Relaxed structures: Pm-3m CsBr(100) on P63/mmc InGaO3(11-20)

4 cells of CsBr(100) on 1 of InGaO3(11-20), with [011] along [1-100]; the film is strained by −0.4% and −4.8% in the plane and +1.7% along its normal. The learned potential PET-MAD placed the film on the substrate, for up to three pairs of terminations. DFT then relaxed up to 6 Å on each side of the interface, with the rest of the substrate held and the rest of the film rigid, and the same atoms of each slab alone.

The interface (20 Br, 20 Cs, 22 Ga, 22 In and 66 O atoms), relaxed in r2SCAN+rVV10:
150
Lattice="5.753 0 0 0 12.0271 0 0 0 53.76" pbc="T T F"
O 4.141 1.071 7.234
O 3.847 4.84 7.186
O 1.613 7.084 7.234
O 1.907 10.853 7.189
O 0.245 3.335 7.292
O 5.511 9.346 7.291
In 0.028 5.654 7.39
In 5.726 11.667 7.39
Ga 4.187 2.96 7.466
Ga 1.568 8.974 7.466
In 2.872 0.064 8.81
O 0.965 1.006 8.83
In 2.881 6.08 8.808
O 4.788 7.021 8.829
O 2.98 2.9 8.935
Ga 1.085 2.981 8.921
O 2.774 8.911 8.934
Ga 4.669 8.995 8.92
O 1.109 4.961 9.095
O 4.646 10.973 9.094
In 5.741 0.053 10.601
O 3.823 1.057 10.605
O 0.05 2.939 10.555
Ga 3.882 3.018 10.616
O 3.876 4.973 10.55
In 0.012 6.068 10.6
O 1.93 7.071 10.605
Ga 1.872 9.032 10.616
O 5.703 8.95 10.555
O 1.877 10.986 10.55
In 2.877 0 12.238
O 0.959 1.052 12.238
Ga 0.959 3.007 12.238
O 2.877 3.007 12.238
O 0.959 4.962 12.238
In 2.877 6.014 12.238
O 4.794 7.065 12.238
O 2.877 9.02 12.238
Ga 4.794 9.02 12.238
O 4.794 10.976 12.238
In 0 0 13.898
O 3.835 1.052 13.898
O 0 3.007 13.898
Ga 3.835 3.007 13.898
O 3.835 4.962 13.898
In 0 6.014 13.898
O 1.918 7.065 13.898
O 0 9.02 13.898
Ga 1.918 9.02 13.898
O 1.918 10.976 13.898
In 2.877 0 15.559
O 0.959 1.052 15.559
Ga 0.959 3.007 15.559
O 2.877 3.007 15.559
O 0.959 4.962 15.559
In 2.877 6.014 15.559
O 4.794 7.065 15.559
O 2.877 9.02 15.559
Ga 4.794 9.02 15.559
O 4.794 10.976 15.559
In 0 0 17.22
O 3.835 1.052 17.22
O 0 3.007 17.22
Ga 3.835 3.007 17.22
O 3.835 4.962 17.22
In 0 6.014 17.22
O 1.918 7.065 17.22
O 0 9.02 17.22
Ga 1.918 9.02 17.22
O 1.918 10.976 17.22
In 2.877 0 18.881
O 0.959 1.052 18.881
Ga 0.959 3.007 18.881
O 2.877 3.007 18.881
O 0.959 4.962 18.881
In 2.877 6.014 18.881
O 4.794 7.065 18.881
O 2.877 9.02 18.881
Ga 4.794 9.02 18.881
O 4.794 10.976 18.881
In 5.745 0.043 20.502
O 3.819 1.066 20.524
O 0.025 2.948 20.543
Ga 3.862 3.023 20.526
In 0.008 6.057 20.501
O 1.934 7.079 20.524
Ga 1.891 9.036 20.526
O 5.727 8.961 20.544
O 3.856 4.966 20.586
O 1.896 10.979 20.586
O 1.099 4.932 22.001
O 4.654 10.945 22.001
O 0.961 1.029 22.235
O 2.944 2.887 22.223
Ga 1.023 2.977 22.198
O 4.791 7.041 22.236
O 2.808 8.898 22.224
Ga 4.729 8.99 22.199
In 2.895 0.096 22.304
In 2.857 6.11 22.304
In 5.74 5.663 23.65
In 0.012 11.678 23.65
Ga 4.036 2.974 23.748
Ga 1.714 8.988 23.748
O 0.092 3.34 23.791
O 5.658 9.352 23.793
O 4.19 0.987 23.914
O 1.562 6.999 23.918
O 3.812 4.978 23.973
O 1.939 10.991 23.969
Br 2.504 2.756 25.692
Br 3.241 8.782 25.696
Cs 2.851 5.775 26.974
Cs 2.888 11.789 27.005
Cs 5.513 2.766 27.475
Cs 0.231 8.776 27.476
Br 5.738 5.772 29.321
Br 0.002 11.786 29.326
Br 2.784 2.767 29.579
Br 2.957 8.782 29.58
Cs 5.747 2.767 31.639
Cs 2.87 5.774 31.639
Cs 5.747 8.78 31.639
Cs 2.87 11.787 31.639
Br 2.87 2.767 33.81
Br 5.747 5.774 33.81
Br 2.87 8.78 33.81
Br 5.747 11.787 33.81
Cs 5.747 2.767 35.982
Cs 2.87 5.774 35.982
Cs 5.747 8.78 35.982
Cs 2.87 11.787 35.982
Br 2.87 2.767 38.154
Br 5.747 5.774 38.154
Br 2.87 8.78 38.154
Br 5.747 11.787 38.154
Cs 5.747 2.767 40.326
Cs 2.87 5.774 40.326
Cs 5.747 8.78 40.326
Cs 2.87 11.787 40.326
Br 5.749 5.775 42.395
Br 5.749 11.789 42.395
Br 2.878 2.766 42.586
Br 2.878 8.78 42.586
Cs 2.869 5.777 44.623
Cs 2.869 11.79 44.623
Cs 5.752 2.784 44.741
Cs 5.752 8.797 44.741
Br 5.744 5.798 46.555
Br 5.744 11.812 46.555

The strained slab of Pm-3m CsBr(100) alone (20 Br and 20 Cs atoms), relaxed in r2SCAN+rVV10:
40
Lattice="5.753 0 0 0 12.0271 0 0 0 34.56" pbc="T T F"
Br 2.865 2.773 6.744
Br 2.873 8.787 6.743
Cs 2.871 5.778 8.498
Cs 2.868 11.792 8.498
Cs 5.741 2.766 8.641
Cs 5.75 8.781 8.641
Br 5.747 5.773 10.664
Br 5.745 11.787 10.665
Br 2.869 2.767 10.854
Br 2.87 8.781 10.854
Cs 5.745 2.768 12.939
Cs 2.869 5.775 12.939
Cs 5.745 8.781 12.939
Cs 2.869 11.788 12.939
Br 2.869 2.768 15.111
Br 5.745 5.775 15.111
Br 2.869 8.781 15.111
Br 5.745 11.788 15.111
Cs 5.745 2.768 17.282
Cs 2.869 5.775 17.282
Cs 5.745 8.781 17.282
Cs 2.869 11.788 17.282
Br 2.869 2.768 19.454
Br 5.745 5.775 19.454
Br 2.869 8.781 19.454
Br 5.745 11.788 19.454
Cs 5.745 2.768 21.626
Cs 2.869 5.775 21.626
Cs 5.745 8.781 21.626
Cs 2.869 11.788 21.626
Br 5.748 5.777 23.695
Br 5.748 11.79 23.695
Br 2.876 2.767 23.886
Br 2.876 8.781 23.886
Cs 2.868 5.778 25.923
Cs 2.868 11.792 25.923
Cs 5.751 2.785 26.041
Cs 5.751 8.799 26.041
Br 5.743 5.8 27.855
Br 5.743 11.813 27.855

The interface (20 Br, 20 Cs, 22 Ga, 22 In and 66 O atoms), relaxed in r2SCAN+rVV10:
150
Lattice="5.753 0 0 0 12.0271 0 0 0 53.76" pbc="T T F"
O 4.141 1.071 6.725
O 3.847 4.84 6.677
O 1.613 7.084 6.725
O 1.907 10.853 6.681
O 0.245 3.335 6.784
O 5.511 9.346 6.782
In 0.028 5.654 6.882
In 5.726 11.667 6.881
Ga 4.187 2.96 6.958
Ga 1.568 8.974 6.957
In 2.872 0.064 8.301
O 0.965 1.006 8.321
In 2.881 6.08 8.3
O 4.788 7.021 8.321
O 2.98 2.9 8.426
Ga 1.085 2.981 8.413
O 2.774 8.911 8.426
Ga 4.669 8.995 8.412
O 1.109 4.961 8.586
O 4.646 10.973 8.585
O 0.05 2.939 10.047
O 3.876 4.973 10.042
O 5.703 8.95 10.046
O 1.877 10.986 10.042
In 5.741 0.053 10.092
O 3.823 1.057 10.096
Ga 3.882 3.018 10.107
In 0.012 6.068 10.092
O 1.93 7.071 10.096
Ga 1.872 9.032 10.107
In 2.877 0 11.729
O 0.959 1.052 11.729
Ga 0.959 3.007 11.729
O 2.877 3.007 11.729
O 0.959 4.962 11.729
In 2.877 6.014 11.729
O 4.794 7.065 11.729
O 2.877 9.02 11.729
Ga 4.794 9.02 11.729
O 4.794 10.976 11.729
In 0 0 13.39
O 3.835 1.052 13.39
O 0 3.007 13.39
Ga 3.835 3.007 13.39
O 3.835 4.962 13.39
In 0 6.014 13.39
O 1.918 7.065 13.39
O 0 9.02 13.39
Ga 1.918 9.02 13.39
O 1.918 10.976 13.39
In 2.877 0 15.051
O 0.959 1.052 15.051
Ga 0.959 3.007 15.051
O 2.877 3.007 15.051
O 0.959 4.962 15.051
In 2.877 6.014 15.051
O 4.794 7.065 15.051
O 2.877 9.02 15.051
Ga 4.794 9.02 15.051
O 4.794 10.976 15.051
In 0 0 16.711
O 3.835 1.052 16.711
O 0 3.007 16.711
Ga 3.835 3.007 16.711
O 3.835 4.962 16.711
In 0 6.014 16.711
O 1.918 7.065 16.711
O 0 9.02 16.711
Ga 1.918 9.02 16.711
O 1.918 10.976 16.711
In 2.877 0 18.372
O 0.959 1.052 18.372
Ga 0.959 3.007 18.372
O 2.877 3.007 18.372
O 0.959 4.962 18.372
In 2.877 6.014 18.372
O 4.794 7.065 18.372
O 2.877 9.02 18.372
Ga 4.794 9.02 18.372
O 4.794 10.976 18.372
Ga 3.877 2.992 20.002
O 3.824 4.948 19.998
In 5.741 5.964 20.014
Ga 1.876 9.006 20.002
O 1.928 10.962 19.998
In 0.012 11.978 20.014
O 3.87 1.044 20.062
O 0.048 3.07 20.057
O 1.883 7.057 20.062
O 5.704 9.083 20.057
O 1.108 1.046 21.529
O 4.644 7.06 21.528
Ga 1.077 3.025 21.697
O 2.971 3.133 21.684
Ga 4.676 9.039 21.697
O 2.782 9.147 21.684
O 0.946 5.002 21.792
In 2.868 5.922 21.776
O 4.807 11.016 21.792
In 2.884 11.936 21.776
In 0.034 0.359 23.237
Ga 4.172 3.042 23.167
In 5.718 6.372 23.237
Ga 1.581 9.056 23.167
O 0.225 2.673 23.315
O 5.528 8.686 23.315
O 3.834 1.161 23.393
O 4.125 4.935 23.38
O 1.917 7.175 23.393
O 1.627 10.948 23.379
Cs 2.846 5.894 26.026
Cs 2.901 11.905 26.026
Br 2.891 2.898 27.659
Br 5.728 5.954 27.709
Br 2.853 8.912 27.663
Br 0.019 11.967 27.709
Cs 0.005 2.93 29.742
Cs 5.74 8.944 29.744
Cs 2.868 5.93 29.974
Cs 2.878 11.945 29.974
Br 2.873 2.925 32.034
Br 5.749 5.931 32.034
Br 2.873 8.938 32.034
Br 5.749 11.945 32.034
Cs 5.749 2.925 34.206
Cs 2.873 5.931 34.206
Cs 5.749 8.938 34.206
Cs 2.873 11.945 34.206
Br 2.873 2.925 36.377
Br 5.749 5.931 36.377
Br 2.873 8.938 36.377
Br 5.749 11.945 36.377
Cs 5.749 2.925 38.549
Cs 2.873 5.931 38.549
Cs 5.749 8.938 38.549
Cs 2.873 11.945 38.549
Br 2.873 2.925 40.721
Br 5.749 5.931 40.721
Br 2.873 8.938 40.721
Br 5.749 11.945 40.721
Cs 5.75 2.922 42.79
Cs 5.75 8.936 42.79
Cs 2.873 5.929 43.005
Cs 2.873 11.943 43.005
Br 2.872 2.923 45.026
Br 2.872 8.937 45.026
Br 5.75 5.923 45.15
Br 5.75 11.936 45.15
Cs 5.747 2.914 46.909
Cs 5.747 8.928 46.909

The strained slab of Pm-3m CsBr(100) alone (20 Br and 20 Cs atoms), relaxed in r2SCAN+rVV10:
40
Lattice="5.753 0 0 0 12.0271 0 0 0 34.56" pbc="T T F"
Cs 2.869 5.923 6.821
Cs 2.869 11.937 6.821
Br 2.87 2.918 8.498
Br 2.87 8.931 8.498
Br 5.746 5.927 8.632
Br 5.746 11.941 8.632
Cs 5.746 2.921 10.638
Cs 5.746 8.935 10.638
Cs 2.869 5.929 10.873
Cs 2.869 11.943 10.873
Br 2.869 2.924 12.937
Br 5.746 5.931 12.937
Br 2.869 8.937 12.937
Br 5.746 11.944 12.937
Cs 5.746 2.924 15.109
Cs 2.869 5.931 15.109
Cs 5.746 8.937 15.109
Cs 2.869 11.944 15.109
Br 2.869 2.924 17.28
Br 5.746 5.931 17.28
Br 2.869 8.937 17.28
Br 5.746 11.944 17.28
Cs 5.746 2.924 19.452
Cs 2.869 5.931 19.452
Cs 5.746 8.937 19.452
Cs 2.869 11.944 19.452
Br 2.869 2.924 21.624
Br 5.746 5.931 21.624
Br 2.869 8.937 21.624
Br 5.746 11.944 21.624
Cs 5.746 2.921 23.693
Cs 5.746 8.935 23.693
Cs 2.87 5.928 23.907
Cs 2.87 11.942 23.907
Br 2.869 2.922 25.929
Br 2.869 8.936 25.929
Br 5.747 5.922 26.053
Br 5.747 11.935 26.053
Cs 5.744 2.913 27.812
Cs 5.744 8.927 27.812
